Relaxed structures from a DFT study of these cases:
- Al on In's site with added H near the interface of amorphous HfO2 on amorphous In2O3
- Al on In's site near the interface of amorphous HfO2 on amorphous In2O3

They can include metastable forms and reference structures, such as a clean host or a free molecule. Learned potentials proposed many of the starting structures, and made any amorphous part.

A periodic cell (AlHHf40In51O158, charge +1), relaxed in r2SCAN:
251
Lattice="11 0 0 0 11 0 0 0 26.2338" pbc="T T T"
O 10.92 9.524 0.044
O 9.54 7.191 0.248
Hf 7.733 8.243 0.199
O 5.909 9.537 0.206
Hf 5.496 5.585 0.281
O 0.013 4.622 0.424
In 9.864 0.281 0.588
O 1.108 0.844 0.587
O 3.865 6.6 0.63
O 7.762 0.928 0.718
In 1.796 5.778 0.673
O 2.739 3.74 1.007
O 2.865 9.673 1.179
In 5.764 0.403 1.352
In 0.793 2.944 1.422
O 3.799 1.312 1.58
In 4.467 8.399 1.6
O 8.704 9.393 1.666
O 6.532 7.365 1.752
O 9.945 2.015 1.868
In 7.961 2.877 2.011
In 10.692 8.382 1.961
O 5.569 4.7 2.059
O 1.45 7.284 2.206
In 2.172 0.161 2.487
O 6.113 2.074 2.623
In 4.205 3.127 2.671
O 1.005 4.757 2.916
O 8.214 4.678 3.146
O 5.63 10.107 3.085
O 0.235 10.193 3.147
O 1.386 1.951 3.308
In 7.476 9.067 3.296
In 6.441 5.96 3.48
O 4.295 7.478 3.542
In 10.145 5.337 3.634
O 9.847 7.433 3.714
In 10.31 1.379 3.881
In 2.381 6.457 3.865
O 8.275 1.919 4.034
O 3.499 4.535 4.191
In 6.344 0.9 4.49
O 2.735 10.482 4.481
O 4.311 2.012 4.577
O 7.051 7.578 4.623
In 1.579 3.599 4.668
O 10.426 3.398 4.777
O 7.909 10.364 4.856
In 4.307 8.984 5.042
In 0.873 9.599 5.134
In 8.264 3.554 5.397
O 6.388 4.973 5.414
O 2.302 8.018 5.434
O 1.255 5.571 5.597
O 10.706 0.438 5.686
O 9.204 5.449 5.731
In 8.887 7.475 5.681
In 4.797 3.658 5.806
In 3.212 0.855 6.049
O 5.137 10.737 6.042
O 6.686 2.348 6.152
O 1.825 2.54 6.461
O 10.355 8.809 6.46
In 8.997 10.509 6.581
O 4.699 7.908 6.889
In 10.74 4.825 7.017
In 2.616 6.63 7.076
In 6.023 6.22 7.154
O 4.174 5.125 7.267
O 7.572 7.711 7.342
O 4.232 2.252 7.423
O 9.636 2.968 7.439
O 1.883 10.818 7.44
In 0.311 1.478 7.512
In 5.98 1.157 7.706
O 7.447 10.666 7.96
O 1.535 4.906 8.158
In 5.892 9.129 8.226
O 10.191 6.459 8.29
O 10.167 10.902 8.377
In 2.879 3.421 8.471
O 7.262 4.95 8.61
In 0.234 8.952 8.569
O 1.771 7.572 8.716
O 4.636 10.788 8.902
In 8.345 6.863 9.138
In 8.632 3.267 9.317
O 1.418 2.017 9.352
O 6.038 7.419 9.448
In 2.56 0.147 9.456
O 6.58 2.131 9.528
In 0.699 5.916 9.774
O 9.469 8.666 9.791
O 10.306 4.281 9.966
In 8.78 10.686 9.982
In 5.95 4.202 10.124
O 3.957 3.853 10.166
O 1.233 9.841 10.347
O 6.773 9.976 10.276
In 5.473 0.651 10.716
O 9.312 1.635 10.683
In 0.27 2.849 11.096
H 6.58 9.456 11.08
O 3.505 0.808 11.24
Al 6.197 7.204 11.192
O 7.69 3.871 11.301
O 7.972 6.819 11.285
O 1.565 4.649 11.436
O 0.368 7.101 11.449
O 5.553 5.658 11.585
In 3.564 5.089 11.931
In 9.573 8.146 11.909
In 1.828 8.646 11.914
O 3.24 7.164 12.176
O 8.791 10.116 12.17
O 5.827 8.493 12.345
In 7.998 2.116 12.378
O 6.472 0.708 12.5
O 0.984 1.782 12.774
In 3.102 1.941 12.91
O 10.074 3.92 12.93
In 8.201 5.2 12.927
O 4.461 3.441 13.028
In 0.374 5.588 13.022
O 0.151 9.014 13.32
O 9.555 6.783 13.533
O 3.143 9.37 13.456
In 6.984 9.904 13.559
In 10.178 10.79 13.681
Hf 4.327 7.802 13.925
O 9.279 1.615 13.981
O 7.203 3.276 14.057
O 4.065 5.753 14.125
O 1.524 4.13 14.243
O 6.812 5.783 14.366
O 3.744 1.035 14.65
Hf 0.123 2.749 14.564
Hf 5.379 4.191 14.723
O 8.8 9.376 14.78
O 0.815 6.501 14.898
O 6.037 8.367 14.908
In 2.297 10.524 14.92
O 0.523 0.636 15.145
O 6.959 0.346 15.227
Hf 10.46 7.976 15.246
Hf 2.507 5.525 15.542
Hf 7.978 2.254 15.676
O 9.629 3.694 15.666
O 1.153 8.998 15.774
O 3.594 3.804 15.909
O 3.352 7.406 15.878
Hf 6.996 6.95 16.105
O 5.944 2.696 16.25
O 9.063 6.578 16.196
Hf 4.952 0.706 16.314
O 3.781 10.014 16.447
O 9.266 0.905 16.612
O 0.943 2.598 16.558
O 5.676 5.456 16.56
Hf 8.178 10.173 16.648
O 9.912 9.072 17.024
Hf 9.323 4.863 17.301
Hf 2.445 8.631 17.283
O 7.131 8.558 17.343
Hf 0.188 0.943 17.439
O 1.963 5.2 17.434
O 8.025 3.317 17.521
O 6.389 0.07 17.616
O 3.679 1.33 17.721
Hf 2.621 3.193 17.673
Hf 6.238 4.156 17.967
O 1.391 10.408 18.015
O 0.847 7.518 18.113
O 7.591 5.755 18.204
O 4.418 3.64 18.55
O 10.662 4.58 18.715
O 8.555 10.232 18.834
O 1.496 1.761 18.946
O 10.075 1.642 19.03
Hf 10.294 8.691 19.002
Hf 6.541 9.749 19.112
O 3.207 9.054 19.197
Hf 2.932 0.191 19.391
Hf 1.308 5.908 19.361
O 5.857 7.928 19.489
O 2.144 3.954 19.66
O 3.251 6.28 19.691
O 9.073 7.359 19.798
O 4.95 10.761 19.931
Hf 0.235 3.044 20.124
O 6.182 4.556 20.08
Hf 7.175 6.49 20.204
Hf 8.955 0.633 20.417
O 10.581 10.091 20.404
Hf 4.119 3.777 20.529
O 7.228 1.857 20.589
O 0.512 7.61 20.612
Hf 4.069 7.743 20.591
O 3.701 1.791 20.759
O 7.205 10.305 21.03
O 0.314 5.043 21.159
O 2.027 10.802 21.221
O 9.594 2.573 21.317
O 8.481 5.229 21.264
Hf 5.64 0.857 21.526
O 5.523 6.691 21.585
Hf 7.489 3.563 21.797
Hf 9.916 6.643 21.847
Hf 0.918 9.217 21.851
O 1.112 2.578 21.972
O 3.222 4.786 22.013
O 7.861 7.664 21.972
O 5.402 2.935 22.136
O 2.804 8.109 22.118
O 9.275 0.233 22.374
O 4.287 0.011 22.737
O 10.05 8.623 22.68
Hf 2.501 1.15 22.82
Hf 8.059 9.635 22.88
Hf 1.331 4.537 23.02
O 6.523 4.82 23.224
O 0.629 6.537 23.229
Hf 10.249 1.869 23.254
Hf 6.6 6.828 23.408
O 6.804 0.362 23.508
O 8.223 2.814 23.477
Hf 4.485 4.448 23.618
O 6.201 8.864 23.629
O 0.805 0.619 23.685
O 3.031 2.874 23.834
O 9.161 6.363 23.878
O 1.208 9.077 23.904
O 10.761 3.74 23.993
O 4.661 6.453 24.106
Hf 2.687 7.351 24.083
O 2.525 5.287 24.504
Hf 5.068 10.349 24.526
Hf 10.502 7.938 24.718
O 8.62 9.101 24.81
O 3.128 0.461 24.872
O 3.59 8.956 24.936
O 9.405 1.189 25
Hf 7.471 1.829 25.079
In 9.427 4.843 25.346
O 4.986 3.937 25.525
O 6.924 6.616 25.492
O 5.507 1.192 25.558
O 1.318 7.411 25.655
Hf 1.867 10.084 25.655
In 3.559 2.28 25.877
O 7.902 3.628 26.172

A periodic cell (AlHHf40In51O158, charge +1), relaxed in r2SCAN:
251
Lattice="11 0 0 0 11 0 0 0 26.2338" pbc="T T T"
O 10.913 9.518 0.048
Hf 7.727 8.211 0.23
O 5.886 9.524 0.24
Hf 5.515 5.564 0.305
O 9.533 7.184 0.279
O -0.001 4.603 0.43
In 9.858 0.269 0.626
O 1.101 0.848 0.592
O 3.861 6.561 0.604
O 7.757 0.911 0.744
In 1.789 5.75 0.686
O 2.734 3.726 1.013
O 2.849 9.687 1.171
In 5.758 0.394 1.384
In 0.784 2.932 1.428
O 3.8 1.31 1.598
In 4.424 8.369 1.55
O 6.504 7.314 1.718
O 8.699 9.383 1.685
O 9.937 2.008 1.897
In 7.959 2.888 2.038
In 10.714 8.373 1.952
O 5.578 4.688 2.085
O 1.488 7.294 2.184
In 2.168 0.169 2.494
O 6.116 2.072 2.642
In 4.209 3.125 2.687
O 1.016 4.771 2.909
O 0.236 10.199 3.123
O 8.222 4.7 3.167
O 5.648 10.147 3.159
O 1.383 1.962 3.312
In 7.508 9.149 3.341
In 6.433 5.997 3.491
O 4.307 7.502 3.513
In 10.162 5.358 3.646
O 9.946 7.462 3.753
In 10.31 1.415 3.925
In 2.393 6.469 3.856
O 8.276 1.956 4.063
O 3.507 4.559 4.185
In 6.345 0.94 4.536
O 2.726 10.518 4.51
O 4.309 2.045 4.606
O 7.121 7.608 4.595
In 1.6 3.605 4.669
O 10.443 3.431 4.791
O 7.935 10.415 4.923
In 4.314 9.04 4.996
In 0.849 9.587 5.092
In 8.255 3.62 5.393
O 6.382 5.05 5.435
O 2.292 8.035 5.397
O 1.276 5.576 5.594
O 10.747 0.447 5.705
O 9.225 5.484 5.733
In 8.929 7.509 5.696
In 4.803 3.713 5.811
In 3.227 0.871 6.099
O 5.155 10.784 6.082
O 6.689 2.42 6.163
O 1.835 2.542 6.465
O 10.389 8.842 6.493
In 9.032 10.54 6.643
O 4.694 7.977 6.808
In 10.767 4.814 7.003
In 2.609 6.665 7.049
In 6.002 6.311 7.199
O 4.171 5.173 7.264
O 7.594 7.81 7.338
O 4.241 2.31 7.439
O 9.672 2.983 7.442
In 0.347 1.505 7.553
O 1.907 10.825 7.555
In 6.018 1.276 7.76
O 7.467 10.745 8.04
O 1.558 4.933 8.165
In 5.879 9.201 8.2
O 10.23 6.423 8.279
O 10.178 10.973 8.421
In 2.94 3.499 8.504
O 7.335 5.045 8.579
In 0.378 9.112 8.583
O 1.816 7.598 8.729
O 4.702 10.883 8.906
In 8.416 6.946 9.078
In 8.653 3.29 9.306
O 5.815 7.392 9.296
O 1.515 2.062 9.39
In 2.661 0.22 9.546
O 6.633 2.264 9.542
O 9.604 8.708 9.743
In 0.698 5.909 9.787
O 10.346 4.261 9.997
In 8.683 10.657 9.984
In 6.014 4.445 10.11
O 4.041 4.045 10.161
H 3.14 7.362 10.154
O 6.678 9.641 10.403
O 1.334 9.889 10.421
In 5.66 0.531 10.733
O 9.307 1.662 10.659
Al 6.16 7.784 11.027
In 0.325 2.795 11.105
O 7.889 7.144 11.134
O 3.316 7.306 11.116
O 3.69 0.826 11.286
O 7.705 4.119 11.327
O 1.605 4.66 11.492
O 0.393 7.052 11.511
O 5.662 5.993 11.611
In 3.619 5.234 11.881
In 9.621 8.156 11.857
In 1.851 8.59 11.938
O 8.891 10.133 12.111
O 6.712 0.926 12.428
In 8.215 2.433 12.409
O 5.867 8.501 12.7
O 1.072 1.631 12.774
In 7.581 5.676 12.767
In 3.168 1.983 12.9
O 10.171 3.594 12.855
In 0.156 5.434 13.004
O 4.47 3.543 13.062
O 0.167 8.966 13.339
O 9.364 6.684 13.413
In 7.09 10.086 13.401
O 3.171 8.944 13.529
In 10.232 10.791 13.611
O 3.768 5.908 13.945
O 9.236 1.545 14.038
O 7.213 3.524 14.166
O 1.454 4.067 14.266
Hf 4.667 7.745 14.282
O 6.333 6.101 14.417
O 3.745 0.887 14.562
Hf 0.153 2.618 14.563
O 8.801 9.38 14.713
Hf 5.305 4.207 14.799
O 0.677 6.443 14.825
In 2.297 10.355 14.813
O 0.54 0.511 15.142
O 6.922 0.354 15.181
Hf 10.422 7.986 15.236
O 6.137 8.494 15.396
Hf 2.372 5.526 15.514
Hf 7.953 2.225 15.641
O 9.684 3.606 15.671
O 1.171 8.868 15.777
O 3.55 3.847 15.887
O 3.428 7.242 16.097
O 5.892 2.625 16.236
O 9.037 6.502 16.167
Hf 4.909 0.62 16.273
Hf 7.035 6.909 16.369
O 3.72 9.926 16.384
O 9.204 0.824 16.617
O 0.956 2.473 16.566
O 5.707 5.352 16.649
Hf 8.1 10.105 16.585
O 9.902 9.065 16.988
Hf 9.35 4.768 17.273
Hf 2.437 8.569 17.33
Hf 0.148 0.855 17.448
O 1.823 5.112 17.401
O 8.03 3.244 17.496
O 6.314 10.872 17.543
O 7.365 8.433 17.608
O 3.646 1.26 17.678
Hf 2.586 3.152 17.675
Hf 6.252 4.046 18.02
O 0.799 7.474 18.116
O 1.347 10.338 18.053
O 7.616 5.678 18.234
O 4.405 3.547 18.549
O 10.621 4.513 18.742
O 8.554 10.27 18.835
O 10.07 1.611 19.039
O 1.489 1.712 18.957
Hf 10.252 8.671 18.991
O 3.205 9.038 19.221
Hf 6.569 9.707 19.154
Hf 2.92 0.162 19.405
Hf 1.261 5.864 19.356
O 5.824 7.902 19.515
O 2.132 3.919 19.648
O 3.205 6.261 19.639
O 9.065 7.331 19.835
O 4.961 10.766 19.918
Hf 0.228 2.995 20.137
O 6.159 4.518 20.09
Hf 7.166 6.461 20.224
Hf 8.956 0.61 20.436
O 10.559 10.049 20.411
Hf 4.104 3.732 20.532
O 7.221 1.839 20.591
O 0.496 7.577 20.609
Hf 4.039 7.684 20.594
O 3.681 1.755 20.777
O 7.204 10.288 21.062
O 0.302 5.006 21.161
O 2.008 10.773 21.24
O 9.591 2.538 21.337
O 8.462 5.199 21.281
Hf 5.633 0.83 21.533
O 5.505 6.644 21.582
Hf 7.479 3.533 21.826
Hf 0.903 9.176 21.849
Hf 9.907 6.615 21.855
O 1.107 2.539 21.987
O 3.214 4.761 21.999
O 7.84 7.637 21.987
O 5.393 2.906 22.141
O 2.791 8.078 22.122
O 9.284 0.201 22.401
O 10.036 8.591 22.689
O 4.286 10.983 22.747
Hf 2.501 1.124 22.834
Hf 8.055 9.612 22.908
Hf 1.327 4.513 23.02
O 6.511 4.798 23.236
O 0.633 6.515 23.217
Hf 10.249 1.837 23.281
Hf 6.571 6.812 23.417
O 6.805 0.342 23.537
O 8.224 2.795 23.503
Hf 4.471 4.435 23.624
O 6.187 8.848 23.643
O 0.818 0.608 23.747
O 3.03 2.857 23.834
O 9.175 6.336 23.895
O 1.192 9.056 23.908
O 10.762 3.716 23.998
O 4.638 6.447 24.086
Hf 2.669 7.333 24.095
O 2.522 5.263 24.497
Hf 5.063 10.336 24.547
Hf 10.49 7.914 24.73
O 8.606 9.072 24.829
O 3.144 0.459 24.881
O 3.569 8.947 24.95
O 9.404 1.171 25.029
Hf 7.467 1.806 25.106
In 9.421 4.804 25.344
O 4.985 3.927 25.529
O 6.922 6.596 25.483
O 5.507 1.177 25.583
Hf 1.845 10.104 25.639
O 1.29 7.366 25.655
In 3.565 2.276 25.889
O 7.888 3.616 26.194

A periodic cell (AlHHf40In51O158, charge +3), relaxed in HSE06:
251
Lattice="11 0 0 0 11 0 0 0 26.2338" pbc="T T T"
O 10.875 9.524 0.035
O 9.519 7.203 0.328
Hf 7.713 8.139 0.275
O 5.785 9.468 0.322
Hf 5.566 5.532 0.359
O 10.967 4.565 0.466
In 9.816 0.247 0.641
O 1.056 0.88 0.555
O 3.854 6.457 0.555
O 7.742 0.86 0.742
In 1.768 5.698 0.66
O 2.717 3.692 0.991
O 2.736 9.779 1.099
In 4.17 8.339 1.334
In 5.755 0.362 1.424
In 0.777 2.883 1.351
O 3.823 1.323 1.626
O 6.547 7.126 1.655
O 8.649 9.357 1.735
O 9.918 1.98 1.904
In 10.73 8.389 1.921
In 7.971 2.877 2.042
O 5.629 4.619 2.12
O 1.529 7.349 2.063
In 2.139 0.216 2.46
O 6.169 2.037 2.661
In 4.259 3.1 2.715
O 1.095 4.895 2.916
O 8.345 4.718 3.038
O 0.232 10.241 3.089
O 1.389 2.029 3.261
O 4.203 7.654 3.336
O 5.685 10.269 3.317
In 6.634 5.918 3.431
In 7.482 9.228 3.396
In 10.206 5.391 3.606
In 2.389 6.542 3.76
O 10.107 7.503 3.786
In 10.344 1.51 3.921
O 8.313 2.036 4.146
O 3.581 4.533 4.189
O 7.218 7.573 4.509
O 2.704 10.636 4.516
In 6.416 1.004 4.608
In 1.655 3.673 4.617
O 4.443 2.02 4.69
O 10.509 3.511 4.765
In 4.249 9.118 4.829
In 0.832 9.658 5.026
O 7.896 10.425 5.054
O 2.268 8.112 5.315
O 6.503 4.999 5.406
In 8.371 3.628 5.53
O 1.401 5.637 5.585
In 9.011 7.608 5.643
O 10.743 0.544 5.693
O 9.281 5.577 5.699
In 4.883 3.717 5.831
In 3.277 0.921 6.14
O 5.101 10.668 6.222
O 6.774 2.381 6.293
O 1.936 2.634 6.404
O 10.429 8.981 6.512
O 4.699 7.885 6.57
In 9.034 10.651 6.706
In 2.786 6.705 6.893
In 10.86 5.071 6.969
In 6.131 6.377 7.058
O 4.296 5.199 7.24
O 7.622 7.979 7.217
O 9.757 3.255 7.426
In 0.395 1.728 7.45
O 4.263 2.342 7.538
O 1.932 10.971 7.599
In 5.778 9.387 7.806
In 6.089 1.476 8.042
O 1.66 5.14 8.166
O 10.274 6.589 8.319
O 7.482 10.832 8.275
O 10.223 0.261 8.35
In 3.045 3.69 8.538
O 1.954 7.814 8.543
In 0.451 9.387 8.494
O 7.346 5.386 8.597
In 8.407 7.27 9.044
O 4.778 0.006 9.102
O 5.822 7.861 9.175
H 2.63 7.974 9.231
O 1.517 2.296 9.338
In 8.732 3.608 9.283
In 2.66 0.502 9.55
O 6.846 2.721 9.465
O 9.688 9 9.634
In 0.716 5.982 9.784
In 8.897 10.999 9.977
O 10.385 4.432 10.11
In 6.085 4.639 10.136
O 4.096 4.355 10.167
O 1.457 10.001 10.305
O 9.402 1.92 10.661
Al 5.284 7.885 10.843
O 3.494 7.575 10.971
In 5.298 0.338 11.1
In 0.346 2.89 11.126
O 8.087 7.332 11.071
O 3.497 1.21 11.367
O 0.534 7.186 11.43
O 7.695 4.382 11.452
O 1.652 4.774 11.537
O 5.653 6.278 11.579
O 5.808 9.406 11.622
In 9.77 8.3 11.74
In 1.974 8.714 11.834
In 3.629 5.502 11.916
O 8.96 10.246 11.972
O 6.892 0.986 12.115
In 8.227 2.629 12.394
In 7.567 6.097 12.666
O 0.96 1.628 12.771
O 10.21 3.706 12.907
In 0.166 5.533 12.94
In 2.995 2.342 13.085
O 4.425 3.826 13.12
O 0.264 9.097 13.219
In 7.193 10.197 13.205
O 9.481 6.882 13.392
O 3.167 9.221 13.447
In 10.278 10.866 13.527
O 3.584 6.314 13.945
O 6.127 8.45 13.918
O 9.234 1.565 13.977
O 7.123 3.199 14.168
O 1.609 3.916 14.205
O 6.62 5.842 14.498
O 3.682 1.023 14.568
Hf 0.108 2.642 14.561
O 8.871 9.413 14.609
Hf 4.21 8.087 14.716
Hf 5.457 4.124 14.833
O 0.68 6.346 14.809
In 2.21 10.509 14.782
O 6.91 0.258 15.085
Hf 10.431 7.955 15.141
O 0.478 0.556 15.161
O 6.276 8.388 15.36
Hf 2.39 5.441 15.496
Hf 7.966 2.097 15.656
O 9.635 3.522 15.679
O 1.207 8.851 15.672
O 3.607 3.842 15.899
O 3.812 9.72 16.064
Hf 4.917 0.617 16.214
O 9.118 6.372 16.182
O 5.904 2.509 16.292
O 3.351 7.144 16.334
Hf 7.14 6.68 16.393
Hf 8.098 9.992 16.497
O 9.197 0.707 16.601
O 0.937 2.491 16.573
O 5.725 5.226 16.682
O 9.85 8.913 16.92
Hf 9.369 4.653 17.308
Hf 0.133 0.865 17.436
O 1.784 5.04 17.373
Hf 2.278 8.553 17.385
O 8.032 3.14 17.517
O 7.254 8.348 17.482
O 6.298 10.792 17.458
O 3.588 1.096 17.592
Hf 2.594 3.122 17.666
O 1.328 10.332 17.974
Hf 6.264 3.923 18.063
O 0.761 7.436 18.104
O 7.641 5.574 18.227
O 4.426 3.35 18.574
O 10.633 4.438 18.767
O 8.533 10.165 18.787
O 1.504 1.683 18.945
O 10.067 1.558 19.036
Hf 10.154 8.6 18.973
Hf 6.547 9.663 19.102
O 3.201 9.062 19.165
Hf 2.921 0.147 19.432
Hf 1.248 5.8 19.355
O 5.821 7.87 19.492
O 2.155 3.886 19.632
O 3.155 6.292 19.593
O 8.965 7.304 19.824
O 4.976 10.743 19.902
O 6.127 4.47 20.091
Hf 0.236 2.932 20.154
Hf 7.123 6.413 20.259
Hf 8.952 0.542 20.433
O 10.53 9.981 20.365
Hf 4.112 3.642 20.549
O 7.226 1.792 20.6
O 0.411 7.503 20.567
Hf 4.016 7.681 20.559
O 3.656 1.68 20.812
O 7.215 10.231 21.031
O 0.299 4.923 21.152
O 1.959 10.724 21.237
O 9.61 2.438 21.343
O 8.455 5.131 21.26
O 5.452 6.637 21.543
Hf 5.662 0.759 21.554
Hf 7.459 3.488 21.845
Hf 0.859 9.105 21.818
Hf 9.893 6.538 21.871
O 1.112 2.473 21.991
O 3.214 4.701 21.974
O 7.808 7.542 22.029
O 5.394 2.835 22.138
O 2.745 8.071 22.068
O 9.293 0.122 22.396
O 9.998 8.513 22.672
O 4.273 10.923 22.741
Hf 2.519 1.089 22.825
Hf 8.036 9.551 22.909
Hf 1.336 4.452 23
O 0.688 6.477 23.121
O 6.462 4.794 23.184
Hf 10.248 1.766 23.288
Hf 6.449 6.815 23.414
O 6.782 0.314 23.512
O 8.233 2.771 23.514
Hf 4.436 4.414 23.637
O 6.14 8.847 23.623
O 0.847 0.569 23.803
O 3.031 2.827 23.824
O 9.289 6.243 23.936
O 1.13 9.015 23.886
O 10.791 3.632 24.005
O 4.545 6.449 24.008
Hf 2.591 7.301 24.054
O 2.505 5.22 24.473
Hf 5.021 10.309 24.558
Hf 10.447 7.871 24.738
O 8.552 8.992 24.82
O 3.169 0.475 24.871
O 9.383 1.111 25.023
O 3.488 8.934 24.959
Hf 7.458 1.76 25.111
In 9.443 4.681 25.317
O 6.882 6.579 25.429
O 5.012 3.91 25.524
Hf 1.755 10.188 25.538
O 5.514 1.12 25.605
O 1.217 7.258 25.606
In 3.603 2.275 25.894
O 7.897 3.559 26.191

A periodic cell (AlHHf40In51O158, charge +2, net moment 1 μB), relaxed in HSE06:
251
Lattice="11 0 0 0 11 0 0 0 26.2338" pbc="T T T"
O 10.878 9.52 0.054
Hf 7.705 8.176 0.249
Hf 5.468 5.576 0.286
O 9.503 7.21 0.321
O 5.804 9.506 0.284
O 10.972 4.558 0.405
In 9.84 0.266 0.616
O 1.066 0.863 0.579
O 3.788 6.53 0.574
O 7.743 0.871 0.735
In 1.732 5.717 0.668
O 2.704 3.702 1.001
O 2.759 9.708 1.147
In 5.736 0.387 1.393
In 0.76 2.913 1.409
In 4.295 8.354 1.443
O 3.783 1.308 1.604
O 6.441 7.239 1.661
O 8.628 9.35 1.734
O 9.919 1.98 1.899
In 10.674 8.374 1.942
In 7.955 2.843 2.005
O 5.544 4.675 2.058
O 1.42 7.259 2.153
In 2.125 0.182 2.472
O 6.109 2.078 2.625
In 4.197 3.119 2.671
O 0.973 4.759 2.897
O 8.254 4.66 3.129
O 0.204 10.201 3.117
O 5.649 10.234 3.237
O 1.349 1.969 3.302
In 6.53 5.951 3.385
O 4.188 7.602 3.425
In 7.457 9.193 3.391
In 10.159 5.378 3.649
In 2.35 6.482 3.815
O 9.969 7.466 3.775
In 10.302 1.435 3.924
O 8.263 1.931 4.055
O 3.456 4.543 4.155
In 6.332 0.965 4.541
O 7.134 7.557 4.537
O 2.668 10.57 4.527
O 4.334 2.031 4.622
In 1.553 3.622 4.649
O 10.401 3.446 4.801
In 4.204 9.076 4.909
O 7.858 10.399 5.019
In 0.795 9.609 5.065
In 8.241 3.628 5.326
O 6.351 5.013 5.32
O 2.233 8.054 5.363
O 1.223 5.597 5.563
O 10.726 0.486 5.712
O 9.164 5.511 5.719
In 8.935 7.55 5.678
In 4.742 3.742 5.773
In 3.21 0.91 6.117
O 6.691 2.445 6.145
O 5.091 10.728 6.147
O 1.834 2.569 6.425
O 10.357 8.9 6.496
O 4.675 7.97 6.713
In 9.025 10.603 6.673
In 6.033 6.353 6.944
In 10.712 4.893 6.999
In 2.556 6.689 7.002
O 4.16 5.256 7.182
O 7.519 7.911 7.259
O 4.23 2.401 7.441
In 0.358 1.593 7.548
O 9.68 3.07 7.507
O 1.927 10.916 7.605
In 6.048 1.455 7.817
In 5.779 9.422 7.84
O 1.522 4.993 8.144
O 7.456 10.859 8.086
O 10.105 6.436 8.307
O 10.189 0.071 8.412
In 2.958 3.618 8.528
O 7.16 5.356 8.57
In 0.419 9.247 8.581
O 1.751 7.653 8.653
O 4.76 0.049 8.948
In 8.325 7.167 9.058
O 1.528 2.179 9.378
In 8.699 3.392 9.369
O 6.671 2.465 9.539
O 5.888 8.12 9.463
In 2.69 0.363 9.574
O 9.606 8.826 9.716
In 0.653 6 9.751
In 8.745 10.785 10.003
O 10.361 4.346 10.074
In 6.013 4.573 10.121
H 3.08 7.472 10.099
O 4.038 4.247 10.155
O 1.385 9.99 10.385
O 9.319 1.762 10.671
O 6.743 9.829 10.656
In 5.64 0.733 10.752
O 3.297 7.437 11.047
In 0.39 2.897 11.128
O 7.871 7.316 11.164
Al 6.124 7.95 11.211
O 3.7 1.091 11.272
O 7.701 4.234 11.347
O 1.636 4.779 11.502
O 5.667 6.168 11.547
O 0.398 7.144 11.461
In 9.653 8.243 11.84
In 3.637 5.44 11.919
In 1.838 8.681 11.904
O 8.921 10.209 12.106
O 6.774 1.012 12.382
In 8.262 2.534 12.436
In 7.613 5.828 12.723
O 1.126 1.741 12.765
O 10.192 3.673 12.875
O 5.794 8.624 12.851
In 3.176 2.177 12.95
In 0.195 5.507 12.978
O 4.464 3.753 13.084
O 0.163 9.017 13.31
In 7.106 10.164 13.35
O 9.422 6.756 13.383
O 3.108 9.182 13.444
In 10.182 10.783 13.693
O 3.728 6.241 13.938
O 9.276 1.575 14.029
O 7.194 3.32 14.177
O 1.504 4.092 14.246
Hf 0.165 2.666 14.545
O 6.557 5.894 14.471
O 3.73 1.02 14.573
Hf 4.446 8.095 14.561
O 8.808 9.368 14.688
Hf 5.432 4.167 14.831
O 0.713 6.457 14.812
In 2.253 10.495 14.784
O 0.52 0.571 15.127
O 6.927 0.309 15.158
Hf 10.434 7.969 15.211
Hf 2.425 5.528 15.481
O 6.212 8.401 15.452
Hf 7.993 2.163 15.675
O 9.68 3.571 15.689
O 1.176 8.919 15.725
O 3.597 3.874 15.872
O 3.853 9.766 16.037
Hf 4.936 0.615 16.225
O 9.086 6.467 16.186
O 3.398 7.231 16.225
O 5.921 2.569 16.279
Hf 7.063 6.831 16.374
O 9.21 0.74 16.606
O 0.972 2.487 16.552
Hf 8.08 10.017 16.568
O 5.716 5.297 16.673
O 9.904 9.025 16.969
Hf 9.356 4.737 17.287
Hf 2.35 8.585 17.33
Hf 0.157 0.873 17.431
O 1.831 5.094 17.372
O 8.043 3.205 17.516
O 6.291 10.788 17.507
O 3.629 1.144 17.609
Hf 2.604 3.16 17.64
O 7.42 8.368 17.647
Hf 6.265 3.99 18.043
O 1.41 10.386 17.965
O 0.796 7.483 18.101
O 7.626 5.624 18.251
O 4.427 3.42 18.556
O 10.64 4.49 18.735
O 8.541 10.243 18.83
O 1.512 1.716 18.936
O 10.087 1.584 19.032
Hf 10.172 8.623 18.983
Hf 6.567 9.672 19.144
O 3.216 9.06 19.165
Hf 1.265 5.84 19.335
Hf 2.93 0.163 19.409
O 5.815 7.879 19.513
O 2.151 3.914 19.622
O 3.183 6.283 19.622
O 9.025 7.291 19.869
O 4.97 10.748 19.922
Hf 0.242 2.97 20.13
O 6.131 4.494 20.096
Hf 7.138 6.431 20.241
Hf 8.959 0.584 20.429
O 10.555 10.006 20.367
Hf 4.104 3.68 20.529
O 7.224 1.812 20.601
O 0.453 7.537 20.578
Hf 4.021 7.696 20.573
O 3.669 1.714 20.794
O 0.302 4.963 21.141
O 7.207 10.258 21.057
O 1.984 10.738 21.233
O 9.61 2.48 21.331
O 8.447 5.16 21.281
Hf 5.648 0.79 21.544
O 5.46 6.646 21.575
Hf 7.457 3.509 21.837
Hf 0.875 9.133 21.829
Hf 9.898 6.571 21.853
O 1.115 2.501 21.973
O 3.212 4.721 21.979
O 7.812 7.586 22.019
O 5.389 2.867 22.138
O 2.762 8.074 22.1
O 9.293 0.148 22.388
O 10.009 8.542 22.677
O 4.277 10.957 22.747
Hf 2.506 1.101 22.817
Hf 8.04 9.575 22.905
Hf 1.328 4.48 22.989
O 6.476 4.792 23.211
O 0.662 6.495 23.155
Hf 10.25 1.788 23.269
Hf 6.492 6.811 23.416
O 6.789 0.321 23.524
O 8.227 2.776 23.503
Hf 4.443 4.411 23.62
O 6.155 8.845 23.643
O 0.833 0.582 23.767
O 3.027 2.831 23.824
O 9.241 6.278 23.926
O 1.142 9.026 23.902
O 10.774 3.661 23.972
O 4.591 6.429 24.093
Hf 2.61 7.309 24.078
O 2.504 5.235 24.465
Hf 5.025 10.318 24.553
Hf 10.451 7.882 24.734
O 8.567 9.025 24.825
O 3.146 0.462 24.881
O 3.507 8.942 24.95
O 9.389 1.126 25.01
Hf 7.458 1.761 25.092
In 9.424 4.697 25.29
O 4.972 3.913 25.522
O 6.893 6.583 25.458
O 5.501 1.147 25.588
O 1.228 7.3 25.627
Hf 1.787 10.142 25.587
In 3.563 2.271 25.885
O 7.904 3.555 26.178
